Relaxed structures: Pnma NdGaO3(001) on Pnma LaGaO3(100)

1 cell of NdGaO3(001) on 1 of LaGaO3(100), with [100] along [001]; the film is strained by +0.8% and +0.1% in the plane and −0.9% along its normal. The learned potential PET-MAD placed the film on the substrate, for up to three pairs of terminations. DFT then relaxed up to 6 Å on each side of the interface, with the rest of the substrate held and the rest of the film rigid, and the same atoms of each slab alone.

The interface (28 Ga, 14 La, 14 Nd and 84 O atoms), relaxed in r2SCAN+rVV10:
140
Lattice="5.5103 0 0 0 7.7711 0 0 0 51.2" pbc="T T F"
O 1.032 3.967 6.861
O 1.028 7.688 6.861
La 0.16 1.944 7.708
O 3.164 5.83 7.713
O 2.596 1.939 7.889
Ga 2.615 3.963 7.902
La 0.061 5.83 7.924
Ga 2.613 7.696 7.902
O 4.293 0.219 8.962
O 4.291 3.667 8.959
O 1.589 4.148 9.495
O 1.587 7.505 9.494
La 2.841 1.942 10.417
O 0.347 1.943 10.558
Ga 5.508 3.898 10.576
O 5.153 5.828 10.567
Ga 5.508 7.759 10.577
La 2.749 5.828 10.771
O 4.005 0.286 11.821
O 4.006 3.598 11.821
O 1.233 4.173 12.123
O 1.233 7.484 12.123
La 5.482 1.943 13.227
Ga 2.755 0 13.349
Ga 2.755 3.886 13.349
O 3.137 5.828 13.299
O 2.374 1.943 13.398
La 0.028 5.828 13.47
O 4.277 0.287 14.575
O 4.277 3.599 14.575
O 1.522 4.173 14.868
O 1.522 7.484 14.868
La 2.784 1.943 15.972
O 5.129 5.828 16.044
Ga 0 0 16.094
O 0.382 1.943 16.144
Ga 0 3.886 16.094
La 2.727 5.828 16.216
O 3.988 0.287 17.32
O 3.988 3.599 17.32
O 1.233 4.173 17.613
O 1.233 7.484 17.613
La 5.482 1.943 18.718
Ga 2.755 0 18.839
Ga 2.755 3.886 18.839
O 3.137 5.828 18.79
O 2.374 1.943 18.889
La 0.028 5.828 18.961
O 4.256 0.154 20.076
O 4.256 3.732 20.076
O 1.522 4.205 20.347
O 1.522 7.452 20.347
O 0.317 1.943 21.307
La 2.736 1.943 21.488
Ga 0.03 0.049 21.577
Ga 0.03 3.837 21.577
La 2.842 5.828 21.589
O 5.315 5.828 21.753
O 4.033 0.335 22.81
O 4.034 3.55 22.81
O 1.271 0.14 23.112
O 1.271 3.746 23.112
O 2.825 5.829 23.967
Ga 2.823 0.006 24.337
La 5.467 1.943 24.252
Ga 2.823 3.88 24.337
La 0.206 5.829 24.309
O 2.795 1.943 24.717
O 4.381 4.199 25.512
O 4.381 7.458 25.511
O 1.625 4.2 25.878
O 1.626 7.457 25.878
O 0.133 1.943 26.622
Ga 0.049 3.889 27.048
Nd 3.028 5.828 26.96
Ga 0.049 7.768 27.048
Nd 2.562 1.943 27.091
O 5.462 5.829 27.475
O 3.97 0.342 28.183
O 3.97 3.543 28.184
O 1.224 0.344 28.586
O 1.224 3.542 28.586
O 2.704 5.828 29.31
Ga 2.81 0.001 29.729
Nd 5.315 1.943 29.682
Ga 2.81 3.885 29.729
Nd 0.296 5.828 29.811
O 2.904 1.943 30.173
O 4.408 4.194 30.854
O 4.409 7.463 30.854
O 1.645 4.189 31.286
O 1.645 7.468 31.287
O 0.143 1.943 32.078
Ga 0.049 0.001 32.43
Ga 0.049 3.885 32.431
Nd 3.037 5.828 32.38
Nd 2.571 1.942 32.481
O 5.464 5.829 32.783
O 3.927 0.214 33.53
O 3.928 3.671 33.531
O 1.172 0.214 34.017
O 1.173 3.671 34.017
O 2.708 5.828 34.764
Ga 2.804 0 35.117
Nd 5.325 1.943 35.067
Ga 2.803 3.886 35.117
Nd 0.282 5.828 35.168
O 2.899 1.943 35.471
O 4.435 4.1 36.217
O 4.435 7.557 36.218
O 1.681 4.1 36.705
O 1.679 7.556 36.703
O 0.143 1.943 37.452
Ga 0.049 0.001 37.804
Ga 0.049 3.885 37.805
Nd 3.037 5.828 37.754
Nd 2.571 1.942 37.855
O 5.464 5.829 38.157
O 3.927 0.214 38.904
O 3.928 3.671 38.904
O 1.187 0.273 39.393
O 1.187 3.611 39.394
O 2.661 5.828 40.246
Ga 2.775 0.009 40.522
Ga 2.775 3.878 40.522
Nd 5.455 1.944 40.616
Nd 0.2 5.829 40.573
O 2.914 1.943 40.864
O 4.35 4.13 41.624
O 4.348 7.522 41.625
O 1.522 3.997 42.134
O 1.523 7.658 42.13
O 0.144 1.941 43.207
Ga 5.345 3.949 43.249
Ga 5.344 7.712 43.249
Nd 2.738 1.947 43.317
Nd 2.808 5.832 43.315
O 0.277 5.83 43.597
O 3.737 0.036 44.243
O 3.74 3.851 44.243

The strained slab of Pnma NdGaO3(001) alone (14 Ga, 14 Nd and 42 O atoms), relaxed in r2SCAN+rVV10:
70
Lattice="5.5103 0 0 0 7.7711 0 0 0 32" pbc="T T F"
O 1.898 3.958 6.99
O 1.898 7.702 6.99
O 5.321 1.944 7.513
Nd 2.813 1.944 7.857
Nd 2.948 5.83 7.858
Ga 0.285 0.082 7.953
Ga 0.285 3.806 7.953
O 5.446 5.829 8.08
O 4.088 0.201 9.045
O 4.088 3.687 9.046
O 1.262 0.357 9.566
O 1.264 3.529 9.566
O 2.658 5.829 10.177
Nd 5.364 1.944 10.591
Ga 2.849 3.89 10.62
Nd 0.251 5.829 10.606
Ga 2.849 7.769 10.62
O 2.997 1.944 11.033
O 4.426 4.223 11.742
O 4.426 7.436 11.742
O 1.677 4.172 12.19
O 1.677 7.486 12.19
O 0.167 1.944 12.97
Ga 0.072 0.001 13.322
Ga 0.072 3.886 13.323
Nd 3.06 5.829 13.272
Nd 2.594 1.943 13.373
O 5.487 5.829 13.675
O 3.95 0.214 14.422
O 3.951 3.672 14.423
O 1.195 0.215 14.909
O 1.196 3.672 14.909
O 2.731 5.829 15.657
Ga 2.827 0 16.01
Nd 5.348 1.943 15.959
Ga 2.826 3.886 16.01
Nd 0.305 5.829 16.06
O 2.922 1.943 16.363
O 4.458 4.101 17.109
O 4.458 7.557 17.11
O 1.704 4.101 17.597
O 1.702 7.557 17.595
O 0.167 1.944 18.344
Nd 3.06 5.829 18.646
Ga 0.072 0.001 18.696
Nd 2.594 1.943 18.747
Ga 0.072 3.886 18.697
O 5.487 5.829 19.049
O 3.95 0.214 19.796
O 3.951 3.672 19.797
O 1.21 0.274 20.285
O 1.21 3.612 20.286
O 2.684 5.829 21.139
Ga 2.798 0.01 21.414
Ga 2.798 3.879 21.414
Nd 5.479 1.944 21.508
Nd 0.223 5.83 21.465
O 2.937 1.944 21.756
O 4.373 4.131 22.516
O 4.371 7.522 22.517
O 1.546 3.998 23.026
O 1.546 7.659 23.023
O 0.168 1.942 24.099
Ga 5.368 3.949 24.142
Ga 5.367 7.713 24.141
Nd 2.761 1.947 24.209
Nd 2.831 5.833 24.207
O 0.3 5.83 24.489
O 3.76 0.036 25.135
O 3.763 3.852 25.136

The interface (28 Ga, 14 La, 14 Nd and 84 O atoms), relaxed in r2SCAN+rVV10:
140
Lattice="5.5103 0 0 0 7.7711 0 0 0 51.2" pbc="T T F"
O 1.032 3.967 6.782
O 1.028 7.688 6.782
La 0.16 1.944 7.629
O 3.164 5.83 7.634
O 2.596 1.939 7.81
Ga 2.615 3.963 7.823
La 0.061 5.83 7.845
Ga 2.613 7.696 7.823
O 4.293 0.219 8.883
O 4.291 3.667 8.88
O 1.589 4.148 9.417
O 1.587 7.505 9.415
La 2.841 1.942 10.338
O 0.347 1.943 10.479
Ga 5.508 3.898 10.498
O 5.153 5.828 10.488
Ga 5.508 7.759 10.498
La 2.749 5.828 10.692
O 4.005 0.286 11.742
O 4.006 3.598 11.742
O 1.233 4.173 12.044
O 1.233 7.484 12.044
La 5.482 1.943 13.148
O 3.137 5.828 13.22
Ga 2.755 0 13.27
O 2.374 1.943 13.319
Ga 2.755 3.886 13.27
La 0.028 5.828 13.392
O 4.277 0.287 14.496
O 4.277 3.599 14.496
O 1.522 4.173 14.789
O 1.522 7.484 14.789
La 2.784 1.943 15.893
Ga 0 0 16.015
Ga 0 3.886 16.015
O 5.129 5.828 15.965
O 0.382 1.943 16.065
La 2.727 5.828 16.137
O 3.988 0.287 17.241
O 3.988 3.599 17.241
O 1.233 4.173 17.534
O 1.233 7.484 17.534
La 5.482 1.943 18.639
O 3.137 5.828 18.711
Ga 2.755 0 18.761
O 2.374 1.943 18.81
Ga 2.755 3.886 18.761
La 0.028 5.828 18.882
O 4.257 0.167 20.001
O 4.256 3.718 20.001
O 1.519 4.202 20.27
O 1.519 7.455 20.27
O 0.325 1.943 21.265
La 2.743 1.943 21.404
Ga 0.028 0.045 21.501
Ga 0.028 3.841 21.501
La 2.831 5.828 21.519
O 5.295 5.828 21.656
O 4.03 0.334 22.736
O 4.03 3.551 22.735
O 1.269 0.095 23.034
O 1.269 3.791 23.034
O 2.863 5.829 23.912
La 5.468 1.943 24.172
La 0.187 5.829 24.241
Ga 2.816 0.004 24.257
Ga 2.816 3.882 24.257
O 2.752 1.943 24.613
O 4.367 4.154 25.441
O 4.367 7.503 25.442
O 1.62 4.206 25.799
O 1.619 7.451 25.799
O 0.158 1.943 26.56
Nd 3.016 5.829 26.888
Ga 0.049 0.002 26.971
Nd 2.58 1.943 26.995
Ga 0.049 3.884 26.971
O 5.447 5.828 27.381
O 3.974 0.348 28.112
O 3.974 3.538 28.112
O 1.226 0.329 28.511
O 1.226 3.557 28.511
O 2.712 5.829 29.24
Nd 5.326 1.943 29.602
Ga 2.813 0.002 29.653
Ga 2.813 3.884 29.653
Nd 0.294 5.828 29.73
O 2.898 1.943 30.098
O 4.411 4.192 30.779
O 4.411 7.465 30.779
O 1.647 4.19 31.212
O 1.647 7.467 31.212
O 0.145 1.943 32.001
Nd 3.039 5.828 32.303
Ga 0.05 0.001 32.353
Nd 2.572 1.943 32.404
Ga 0.05 3.885 32.354
O 5.465 5.829 32.706
O 3.929 0.214 33.453
O 3.929 3.671 33.453
O 1.173 0.214 33.94
O 1.174 3.671 33.94
O 2.71 5.828 34.688
Ga 2.805 0 35.041
Nd 5.326 1.943 34.99
Ga 2.805 3.886 35.04
Nd 0.283 5.828 35.091
O 2.9 1.943 35.394
O 4.436 4.1 36.14
O 4.437 7.557 36.141
O 1.682 4.1 36.628
O 1.681 7.556 36.626
O 0.145 1.943 37.374
Ga 0.05 0.001 37.727
Ga 0.05 3.885 37.728
Nd 3.039 5.828 37.677
Nd 2.572 1.943 37.778
O 5.465 5.829 38.08
O 3.929 0.214 38.827
O 3.929 3.671 38.828
O 1.21 3.6 39.244
O 1.144 0.267 39.402
O 2.66 5.881 40.15
Ga 2.831 0.005 40.385
Ga 2.765 3.882 40.433
Nd 0.131 5.782 40.518
Nd 5.461 2.042 40.606
O 2.816 1.883 40.816
O 4.368 7.561 41.615
O 1.372 4.104 41.747
O 4.157 4.103 41.682
O 1.548 7.557 42.486
O 5.451 2.067 43.158
Nd 2.905 1.789 43.277
Nd 2.983 5.673 43.285
Ga 5.39 7.575 43.283
Ga 0.488 3.845 43.387
O 5.393 5.578 43.632
O 2.121 3.73 44.325
O 3.891 7.739 44.318

The strained slab of Pnma NdGaO3(001) alone (14 Ga, 14 Nd and 42 O atoms), relaxed in r2SCAN+rVV10:
70
Lattice="5.5103 0 0 0 7.7711 0 0 0 32" pbc="T T F"
O 1.906 3.959 6.911
O 1.906 7.702 6.911
O 5.329 1.944 7.432
Nd 2.821 1.945 7.776
Nd 2.956 5.83 7.779
Ga 0.293 0.082 7.874
Ga 0.293 3.807 7.874
O 5.453 5.83 8.001
O 4.095 0.203 8.965
O 4.095 3.685 8.966
O 1.27 0.357 9.487
O 1.271 3.53 9.486
O 2.667 5.829 10.098
Nd 5.371 1.944 10.512
Ga 2.857 3.89 10.54
Nd 0.26 5.829 10.528
Ga 2.857 7.769 10.54
O 3.004 1.944 10.954
O 4.434 4.223 11.663
O 4.434 7.436 11.662
O 1.685 4.173 12.11
O 1.685 7.486 12.111
O 0.175 1.944 12.89
Ga 0.08 0.002 13.243
Ga 0.08 3.886 13.244
Nd 3.068 5.829 13.193
Nd 2.602 1.943 13.294
O 5.495 5.83 13.596
O 3.958 0.215 14.343
O 3.959 3.672 14.343
O 1.203 0.215 14.83
O 1.204 3.672 14.83
O 2.74 5.829 15.577
Ga 2.835 0.001 15.93
Nd 5.356 1.943 15.88
Ga 2.835 3.886 15.93
Nd 0.313 5.829 15.98
O 2.93 1.944 16.283
O 4.466 4.101 17.03
O 4.467 7.558 17.031
O 1.712 4.101 17.518
O 1.711 7.557 17.516
O 0.175 1.944 18.264
Ga 0.08 0.002 18.617
Ga 0.08 3.886 18.618
Nd 3.068 5.829 18.567
Nd 2.602 1.943 18.668
O 5.495 5.83 18.97
O 3.958 0.215 19.717
O 3.959 3.672 19.717
O 1.239 3.6 20.134
O 1.174 0.268 20.292
O 2.69 5.882 21.039
Ga 2.861 0.005 21.275
Ga 2.794 3.883 21.323
Nd 0.161 5.783 21.408
Nd 5.491 2.042 21.496
O 2.846 1.884 21.706
O 4.398 7.562 22.505
O 1.402 4.104 22.637
O 4.187 4.103 22.572
O 1.578 7.558 23.376
O 5.481 2.068 24.048
Nd 2.934 1.79 24.167
Nd 3.013 5.674 24.175
Ga 5.42 7.576 24.172
Ga 0.518 3.846 24.277
O 5.423 5.579 24.522
O 2.15 3.731 25.215
O 3.921 7.739 25.208

The interface (28 Ga, 14 La, 14 Nd and 84 O atoms), relaxed in r2SCAN+rVV10:
140
Lattice="5.5103 0 0 0 7.7711 0 0 0 51.2" pbc="T T F"
O 1.026 3.901 6.805
O 4.745 7.749 6.759
O 2.537 1.768 7.712
Ga 3.117 7.728 7.741
La 0.128 1.846 7.787
Ga 2.582 3.889 7.824
La 0.034 5.755 7.841
O 2.949 5.832 7.751
O 4.255 3.638 8.769
O 1.3 7.517 9.141
O 4.018 0.18 9.363
O 1.591 4.049 9.453
La 2.779 1.924 10.447
O 0.307 1.94 10.538
O 5.134 5.769 10.484
Ga 0.008 3.883 10.567
La 2.716 5.895 10.6
Ga 5.49 7.729 10.556
O 3.98 3.593 11.739
O 4.046 0.281 11.887
O 1.233 4.173 12.066
O 1.233 7.484 12.066
La 5.482 1.943 13.171
O 3.137 5.828 13.243
Ga 2.755 0 13.293
O 2.374 1.943 13.342
Ga 2.755 3.886 13.293
La 0.028 5.828 13.414
O 4.277 0.287 14.519
O 4.277 3.599 14.519
O 1.522 4.173 14.812
O 1.522 7.484 14.812
La 2.784 1.943 15.916
Ga 0 0 16.038
Ga 0 3.886 16.038
O 5.129 5.828 15.988
O 0.382 1.943 16.088
La 2.727 5.828 16.16
O 3.988 0.287 17.264
O 3.988 3.599 17.264
O 1.233 4.173 17.557
O 1.233 7.484 17.557
La 5.482 1.943 18.662
O 3.137 5.828 18.734
Ga 2.755 0 18.783
O 2.374 1.943 18.833
Ga 2.755 3.886 18.783
La 0.028 5.828 18.905
O 4.257 0.167 20.024
O 4.257 3.719 20.023
O 1.52 4.202 20.293
O 1.52 7.455 20.293
O 0.325 1.943 21.288
La 2.742 1.943 21.427
Ga 0.027 0.045 21.524
Ga 0.027 3.841 21.524
La 2.831 5.828 21.542
O 5.296 5.828 21.679
O 4.03 0.334 22.758
O 4.029 3.552 22.758
O 1.269 0.096 23.056
O 1.269 3.79 23.057
O 2.86 5.829 23.935
La 5.466 1.943 24.196
Ga 2.816 0.004 24.279
Ga 2.816 3.881 24.28
La 0.187 5.829 24.266
O 2.753 1.943 24.636
O 4.367 4.153 25.464
O 4.367 7.503 25.464
O 1.619 4.205 25.822
O 1.619 7.451 25.822
O 0.158 1.943 26.583
Nd 3.016 5.828 26.911
Ga 0.049 0.002 26.994
Nd 2.58 1.943 27.018
Ga 0.049 3.884 26.995
O 5.447 5.828 27.404
O 3.973 0.348 28.135
O 3.974 3.538 28.134
O 1.226 0.33 28.535
O 1.225 3.556 28.534
O 2.711 5.828 29.262
Nd 5.325 1.943 29.626
Ga 2.812 0.002 29.677
Ga 2.812 3.883 29.677
Nd 0.294 5.829 29.753
O 2.899 1.943 30.121
O 4.411 4.192 30.802
O 4.411 7.465 30.802
O 1.646 4.19 31.235
O 1.646 7.467 31.235
O 0.144 1.943 32.024
Nd 3.038 5.829 32.326
Ga 0.05 0 32.377
Nd 2.572 1.943 32.427
Ga 0.05 3.885 32.376
O 5.465 5.828 32.73
O 3.929 0.214 33.477
O 3.928 3.672 33.476
O 1.174 0.215 33.963
O 1.173 3.671 33.964
O 2.709 5.829 34.711
Nd 5.326 1.943 35.013
Ga 2.804 0 35.064
Ga 2.805 3.886 35.064
Nd 0.283 5.829 35.114
O 2.9 1.943 35.417
O 4.436 4.1 36.164
O 4.436 7.557 36.163
O 1.68 4.101 36.65
O 1.682 7.557 36.651
O 0.144 1.943 37.398
Nd 3.038 5.829 37.7
Ga 0.05 0 37.751
Nd 2.572 1.943 37.801
Ga 0.05 3.885 37.75
O 5.465 5.828 38.103
O 3.929 0.214 38.851
O 3.928 3.672 38.85
O 1.209 0.286 39.268
O 1.144 3.619 39.426
O 2.659 5.776 40.173
Ga 2.831 3.881 40.409
Ga 2.764 0.003 40.456
Nd 0.131 5.875 40.541
Nd 5.46 1.844 40.63
O 2.815 2.003 40.839
O 4.368 4.096 41.638
O 4.156 7.554 41.705
O 1.372 7.553 41.77
O 1.548 4.1 42.509
O 5.451 1.819 43.182
Nd 2.904 2.097 43.3
Ga 5.389 4.082 43.306
Nd 2.983 5.984 43.308
Ga 0.488 0.041 43.41
O 5.393 6.079 43.656
O 2.12 0.155 44.348
O 3.891 3.918 44.341
